Relaxed structures from a DFT study of As on Si's site next to Pt on Si's site in Si (Fd-3m)

They can include metastable forms, forms that only their symmetry keeps from distorting, and reference structures, such as a clean host or a free molecule. Many lattices were held, and may come from another functional. Learned potentials proposed many of the starting structures, and made any amorphous part.

A supercell with the defect (1 As, 1 Pt and 214 Si atoms, charge -1, net moment 2 μB), relaxed in HSE06:
216
Lattice="16.3327 0 0 0 0 16.3327 0 -16.3327 0" pbc="T T T"
Si 0.689 -15.654 0.672
Si 11.576 -15.661 0.689
Si 6.129 -15.648 0.679
Si 3.405 -12.926 0.679
Si 8.849 -12.928 0.683
Si 14.293 -12.934 0.681
Si 0.681 -10.204 0.68
Si 6.125 -10.205 0.682
Si 11.572 -10.205 0.684
Si 3.393 -7.477 0.688
Si 8.849 -7.483 0.683
Si 14.31 -7.459 0.69
Si 6.12 -4.761 0.681
Si 0.669 -4.659 0.692
Si 11.594 -4.745 0.69
Si 14.394 -2.054 0.692
Si 3.402 -2.031 0.67
Si 8.85 -2.041 0.681
Si 4.771 -14.283 2.041
Si 10.21 -14.293 2.04
Si 15.656 -14.298 2.038
Si 2.04 -11.568 2.041
Si 7.48 -11.573 2.042
Si 12.931 -11.572 2.041
Si 10.184 -8.871 2.044
Si 4.76 -8.843 2.04
Si 15.65 -8.844 2.043
Si 2.017 -6.081 2.009
Si 7.482 -6.124 2.041
Si 4.755 -3.398 2.037
Si 10.21 -3.404 2.044
Si 2.057 -0.666 2.042
Si 7.487 -0.681 2.041
Si 12.973 -0.706 2.008
Si 12.868 -6.186 2.063
Pt 15.612 -3.444 2.082
Si 0.669 -2.055 3.299
Si 8.853 -15.659 3.403
Si 14.298 -15.669 3.396
Si 3.413 -15.641 3.395
Si 0.68 -12.934 3.4
Si 6.125 -12.929 3.403
Si 11.571 -12.936 3.404
Si 3.395 -10.201 3.402
Si 8.832 -10.223 3.408
Si 14.29 -10.21 3.404
Si 0.671 -7.459 3.383
Si 6.12 -7.485 3.404
Si 11.525 -7.529 3.424
Si 3.387 -4.759 3.397
Si 8.843 -4.764 3.403
Si 11.595 -2.05 3.384
Si 6.12 -2.042 3.4
As 14.213 -4.839 3.481
Si 2.017 -3.372 4.721
Si 15.686 -0.706 4.72
Si 2.04 -14.297 4.761
Si 7.486 -14.297 4.762
Si 12.939 -14.302 4.755
Si 4.756 -11.568 4.762
Si 10.204 -11.579 4.765
Si 15.652 -11.572 4.763
Si 7.477 -8.851 4.764
Si 12.921 -8.865 4.773
Si 2.028 -8.829 4.755
Si 15.631 -6.186 4.826
Si 4.755 -6.117 4.754
Si 10.188 -6.133 4.773
Si 7.482 -3.402 4.762
Si 12.867 -3.424 4.826
Si 4.757 -0.681 4.761
Si 10.225 -0.694 4.755
Si 0.671 -15.661 6.118
Si 6.121 -15.657 6.122
Si 11.574 -15.657 6.12
Si 3.397 -12.933 6.122
Si 8.843 -12.938 6.127
Si 14.29 -12.936 6.122
Si 0.677 -10.205 6.122
Si 6.117 -10.211 6.127
Si 11.56 -10.222 6.133
Si 3.397 -7.48 6.119
Si 8.832 -7.494 6.133
Si 6.119 -4.764 6.123
Si 0.671 -4.745 6.099
Si 14.309 -2.051 6.098
Si 3.391 -2.049 6.116
Si 8.849 -2.044 6.121
Si 14.269 -7.529 6.169
Si 11.524 -4.784 6.17
Si 4.762 -14.292 7.483
Si 10.21 -14.298 7.484
Si 15.654 -14.293 7.483
Si 2.04 -11.567 7.482
Si 7.483 -11.571 7.486
Si 12.929 -11.579 7.489
Si 10.203 -8.851 7.49
Si 15.65 -8.871 7.51
Si 4.756 -8.844 7.484
Si 2.028 -6.117 7.47
Si 7.476 -6.125 7.49
Si 12.92 -6.133 7.505
Si 4.759 -3.4 7.481
Si 10.183 -3.404 7.511
Si 15.65 -3.404 7.484
Si 2.04 -0.681 7.478
Si 7.487 -0.682 7.481
Si 12.938 -0.694 7.469
Si 3.4 -15.654 8.843
Si 8.847 -15.657 8.847
Si 14.291 -15.659 8.841
Si 0.678 -12.928 8.845
Si 6.122 -12.933 8.847
Si 3.399 -10.207 8.847
Si 0.678 -7.483 8.845
Si 6.117 -7.487 8.85
Si 3.395 -4.763 8.84
Si 0.68 -2.041 8.844
Si 6.125 -2.044 8.844
Si 11.573 -2.045 8.844
Si 11.567 -12.938 8.851
Si 8.843 -10.211 8.851
Si 14.286 -10.223 8.861
Si 11.56 -7.494 8.862
Si 8.831 -4.768 8.862
Si 14.29 -4.764 8.851
Si 2.042 -14.289 10.203
Si 7.487 -14.293 10.207
Si 12.931 -14.298 10.208
Si 4.763 -11.568 10.207
Si 10.208 -11.571 10.211
Si 15.652 -11.573 10.214
Si 12.929 -8.851 10.217
Si 2.04 -8.843 10.207
Si 7.483 -8.846 10.21
Si 4.757 -6.122 10.207
Si 10.204 -6.125 10.218
Si 15.653 -6.124 10.211
Si 2.04 -3.402 10.207
Si 7.48 -3.402 10.213
Si 12.932 -3.402 10.212
Si 4.765 -0.68 10.203
Si 10.212 -0.682 10.207
Si 15.652 -0.681 10.207
Si 6.125 -15.654 11.568
Si 11.571 -15.657 11.573
Si 0.682 -15.648 11.565
Si 3.402 -12.929 11.568
Si 8.847 -12.933 11.571
Si 14.29 -12.929 11.569
Si 0.679 -10.206 11.569
Si 6.122 -10.208 11.571
Si 11.567 -10.211 11.577
Si 3.398 -7.483 11.572
Si 8.844 -7.487 11.577
Si 14.29 -7.485 11.574
Si 0.679 -4.761 11.574
Si 6.125 -4.763 11.569
Si 11.571 -4.764 11.575
Si 3.405 -2.04 11.564
Si 8.85 -2.044 11.568
Si 14.294 -2.042 11.574
Si 4.765 -14.29 12.928
Si 10.211 -14.292 12.932
Si 15.652 -14.283 12.922
Si 2.042 -11.564 12.929
Si 7.487 -11.568 12.931
Si 12.931 -11.568 12.937
Si 4.763 -8.844 12.931
Si 10.21 -8.844 12.938
Si 15.654 -8.843 12.934
Si 2.041 -6.122 12.936
Si 7.486 -6.122 12.937
Si 12.939 -6.117 12.938
Si 4.771 -3.402 12.922
Si 10.212 -3.4 12.934
Si 15.656 -3.398 12.939
Si 2.044 -0.678 12.923
Si 7.491 -0.68 12.928
Si 12.933 -0.681 12.937
Si 3.404 -15.651 14.289
Si 8.851 -15.654 14.293
Si 14.299 -15.641 14.281
Si 0.682 -12.926 14.289
Si 6.125 -12.929 14.292
Si 11.571 -12.933 14.297
Si 3.401 -10.204 14.293
Si 8.847 -10.207 14.295
Si 14.291 -10.201 14.299
Si 0.672 -7.478 14.301
Si 6.122 -7.483 14.296
Si 11.575 -7.48 14.297
Si 3.413 -4.755 14.281
Si 8.854 -4.763 14.299
Si 14.296 -4.759 14.307
Si 0.69 -2.031 14.291
Si 6.129 -2.04 14.288
Si 11.578 -2.049 14.302
Si 2.057 -3.401 15.637
Si 4.771 -0.678 15.65
Si 15.652 -0.666 15.637
Si 2.043 -14.287 15.65
Si 7.491 -14.289 15.651
Si 12.933 -14.297 15.654
Si 4.765 -11.564 15.651
Si 10.212 -11.567 15.654
Si 15.653 -11.568 15.653
Si 2.041 -8.839 15.653
Si 7.487 -8.843 15.653
Si 12.938 -8.829 15.667
Si 4.758 -6.122 15.652
Si 10.224 -6.117 15.666
Si 15.685 -6.081 15.677
Si 7.487 -3.402 15.654
Si 12.973 -3.372 15.677
Si 10.215 -0.681 15.653

A supercell with the defect (1 As, 1 Pt and 214 Si atoms, charge -1), relaxed in HSE06:
216
Lattice="16.3327 0 0 0 0 16.3327 0 -16.3327 0" pbc="T T T"
As 14.233 -1.97 0.612
Si 0.681 -15.676 0.69
Si 6.134 -15.642 0.677
Si 11.525 -15.61 0.655
Si 3.396 -12.933 0.68
Si 8.837 -12.909 0.675
Si 14.293 -12.927 0.679
Si 0.677 -10.197 0.688
Si 6.122 -10.206 0.682
Si 11.576 -10.197 0.684
Si 3.411 -7.484 0.694
Si 8.854 -7.485 0.684
Si 14.29 -7.447 0.713
Si 6.13 -4.764 0.682
Si 11.586 -4.759 0.708
Si 3.436 -2.028 0.668
Si 8.843 -2.039 0.678
Si 0.746 -4.614 0.856
Si 4.77 -14.285 2.038
Si 10.187 -14.267 2.039
Si 15.654 -14.298 2.033
Si 2.038 -11.568 2.041
Si 7.476 -11.567 2.043
Si 12.936 -11.564 2.042
Si 10.194 -8.864 2.05
Si 4.768 -8.849 2.048
Si 7.491 -6.127 2.043
Si 4.773 -3.404 2.043
Si 10.202 -3.402 2.04
Si 2.07 -0.699 2.044
Si 7.487 -0.677 2.04
Si 12.86 -0.631 2.013
Si 15.656 -8.829 2.051
Si 2.07 -6.118 2.062
Si 12.913 -6.132 2.099
Pt 15.54 -3.417 2.059
Si 0.751 -2.211 3.247
Si 8.851 -15.654 3.401
Si 14.307 -15.692 3.376
Si 3.416 -15.649 3.39
Si 0.68 -12.937 3.4
Si 6.125 -12.932 3.4
Si 11.579 -12.938 3.399
Si 3.401 -10.21 3.407
Si 8.843 -10.227 3.404
Si 14.295 -10.202 3.405
Si 0.681 -7.47 3.418
Si 6.14 -7.499 3.409
Si 11.544 -7.51 3.406
Si 3.444 -4.785 3.425
Si 8.849 -4.769 3.408
Si 14.289 -4.806 3.435
Si 11.587 -2.069 3.397
Si 6.131 -2.043 3.404
Si 15.68 -0.81 4.644
Si 12.944 -14.318 4.745
Si 10.222 -0.691 4.75
Si 2.04 -14.309 4.752
Si 7.486 -14.295 4.76
Si 4.76 -11.578 4.763
Si 10.216 -11.579 4.763
Si 15.654 -11.572 4.761
Si 7.493 -8.862 4.769
Si 2.039 -8.846 4.764
Si 12.929 -8.848 4.77
Si 15.619 -6.151 4.788
Si 4.794 -6.141 4.779
Si 10.205 -6.135 4.773
Si 12.919 -3.461 4.764
Si 2.069 -3.42 4.754
Si 7.491 -3.405 4.766
Si 4.763 -0.683 4.759
Si 0.666 -15.719 6.056
Si 6.124 -15.657 6.12
Si 11.577 -15.663 6.117
Si 3.395 -12.942 6.121
Si 8.848 -12.936 6.122
Si 14.294 -12.945 6.113
Si 0.681 -10.212 6.129
Si 6.12 -10.216 6.127
Si 11.573 -10.215 6.125
Si 3.405 -7.49 6.129
Si 8.845 -7.493 6.133
Si 0.681 -4.779 6.105
Si 6.14 -4.769 6.138
Si 11.547 -4.767 6.144
Si 3.411 -2.055 6.122
Si 14.292 -2.074 6.083
Si 8.855 -2.046 6.124
Si 14.297 -7.514 6.152
Si 15.66 -14.328 7.448
Si 4.762 -14.296 7.481
Si 10.213 -14.298 7.477
Si 2.041 -11.576 7.484
Si 7.488 -11.573 7.484
Si 12.936 -11.578 7.482
Si 4.762 -8.852 7.491
Si 10.215 -8.851 7.489
Si 15.65 -8.867 7.506
Si 2.038 -6.124 7.482
Si 7.493 -6.131 7.501
Si 12.929 -6.131 7.486
Si 4.768 -3.408 7.489
Si 10.196 -3.412 7.501
Si 15.657 -3.412 7.467
Si 2.037 -0.693 7.465
Si 7.487 -0.683 7.479
Si 12.948 -0.699 7.46
Si 3.392 -15.657 8.832
Si 8.847 -15.654 8.839
Si 14.293 -15.662 8.831
Si 0.676 -12.947 8.832
Si 6.122 -12.932 8.844
Si 11.568 -12.932 8.84
Si 8.846 -10.208 8.847
Si 0.68 -7.489 8.85
Si 3.4 -4.768 8.849
Si 14.295 -4.766 8.84
Si 0.677 -2.049 8.836
Si 6.122 -2.043 8.845
Si 11.577 -2.046 8.835
Si 3.398 -10.212 8.851
Si 14.291 -10.218 8.857
Si 6.12 -7.488 8.855
Si 11.573 -7.486 8.853
Si 8.844 -4.765 8.865
Si 2.04 -14.295 10.201
Si 7.486 -14.291 10.202
Si 12.936 -14.289 10.193
Si 4.764 -11.569 10.208
Si 10.21 -11.567 10.206
Si 15.656 -11.567 10.206
Si 2.041 -8.844 10.215
Si 7.488 -8.845 10.211
Si 12.936 -8.842 10.217
Si 4.759 -6.124 10.216
Si 10.216 -6.124 10.218
Si 15.654 -6.122 10.21
Si 2.038 -3.402 10.207
Si 7.476 -3.405 10.206
Si 12.936 -3.403 10.203
Si 4.753 -0.681 10.2
Si 10.214 -0.681 10.192
Si 15.655 -0.682 10.2
Si 8.838 -2.036 11.547
Si 0.679 -15.653 11.566
Si 6.115 -15.649 11.559
Si 11.567 -15.645 11.553
Si 3.396 -12.927 11.566
Si 8.844 -12.926 11.565
Si 14.289 -12.916 11.554
Si 0.675 -10.192 11.585
Si 6.122 -10.205 11.571
Si 11.568 -10.201 11.571
Si 3.394 -7.481 11.582
Si 8.848 -7.482 11.574
Si 14.294 -7.473 11.584
Si 0.679 -4.761 11.577
Si 6.123 -4.761 11.571
Si 11.58 -4.76 11.577
Si 3.395 -2.041 11.572
Si 14.294 -2.04 11.566
Si 4.758 -14.287 12.926
Si 10.211 -14.283 12.922
Si 15.653 -14.264 12.903
Si 2.04 -11.562 12.933
Si 7.486 -11.563 12.93
Si 12.936 -11.555 12.927
Si 4.762 -8.842 12.934
Si 10.212 -8.838 12.936
Si 2.039 -6.113 12.949
Si 7.486 -6.121 12.933
Si 4.768 -3.4 12.926
Si 10.188 -3.4 12.906
Si 15.654 -3.394 12.938
Si 2.031 -0.682 12.941
Si 7.484 -0.675 12.913
Si 12.926 -0.669 12.912
Si 15.659 -8.809 12.966
Si 12.944 -6.106 12.958
Si 14.278 -15.607 14.246
Si 3.403 -15.652 14.291
Si 8.833 -15.637 14.276
Si 0.679 -12.927 14.291
Si 6.115 -12.92 14.288
Si 11.566 -12.914 14.283
Si 3.392 -10.194 14.296
Si 8.846 -10.2 14.292
Si 14.292 -10.193 14.3
Si 6.123 -7.481 14.295
Si 11.576 -7.478 14.302
Si 8.85 -4.762 14.293
Si 3.412 -4.75 14.291
Si 14.307 -4.738 14.332
Si 0.68 -2.051 14.317
Si 6.134 -2.038 14.28
Si 11.526 -2.016 14.25
Si 0.665 -7.418 14.358
Si 7.484 -14.275 15.646
Si 12.926 -14.272 15.641
Si 7.487 -3.401 15.648
Si 12.861 -3.374 15.605
Si 4.786 -0.671 15.642
Si 10.184 -0.666 15.637
Si 15.633 -0.618 15.591
Si 2.032 -14.301 15.653
Si 4.753 -11.561 15.652
Si 10.213 -11.554 15.652
Si 15.655 -11.561 15.653
Si 2.036 -8.826 15.665
Si 7.486 -8.84 15.655
Si 12.947 -8.823 15.67
Si 4.763 -6.12 15.655
Si 10.221 -6.111 15.661
Si 2.064 -3.405 15.678
Si 15.678 -6.008 15.783
